Relaxed structures: FeZrBr6

In FeZrBr6, one Br atom in 24 (site 2 of 2) was replaced by S or Te. All runs used one cell of 32 atoms, in which the atoms and the lattice relaxed.

FeZrBr6 (C2/m), spin-polarized, relaxed in rVV10:
{"group": "C2/m", "cell": {"a": 6.602, "b": 11.437, "c": 6.233, "beta": 90.22}, "sites": [["Br", "4i", 0.1758, 0.5, 0.7535], ["Br", "8j", 0.1619, 0.162, 0.7556], ["Fe", "2a", 0, 0, 0], ["Zr", "2c", 0, 0, 0.5]]}

Te substituting for Br (site 2 of 2) in FeZrBr6 (C2/m), 1 in 24, spin-polarized, relaxed in rVV10:
32
Lattice="3.0443 -5.7766 6.3814 -3.0861 -5.7103 -6.2915 10.1579 5.8206 -5.9555" pbc="T T T"
Zr 6.95 0.081 -9.136
Br 2.513 -3.81 -7.641
Br 5.822 -1.778 -7.581
Br 9.032 0.066 -7.471
Br 9.116 3.933 -7.477
Br 9.1 -3.836 -7.422
Fe 3.526 -5.666 -6.085
Fe 6.843 0.065 -6.022
Fe 10.14 5.789 -5.954
Br 1.214 -1.87 -4.696
Br 1.328 -5.681 -4.623
Br 4.646 0.05 -4.564
Br 4.536 -3.819 -4.503
Br 7.859 -1.792 -4.457
Br 7.853 1.922 -4.455
Br 7.903 -5.679 -4.397
Zr 3.415 -5.674 -2.963
Zr 6.738 0.065 -2.913
Br 2.174 -0.015 -1.452
Br 2.3 -7.527 -1.392
Br 2.263 -3.869 -1.395
Br 5.607 -1.797 -1.375
Br 5.473 -5.714 -1.283
Br 8.871 -3.849 -1.19
Br 8.807 0.05 -1.233
Fe 3.29 -5.702 0.239
Br 1.058 -5.812 1.575
Te 4.325 -3.805 1.588
Br 0.995 -1.893 1.571
Br 0.967 -9.666 1.66
Br 7.621 -1.822 1.779
Zr 3.132 -5.807 3.246
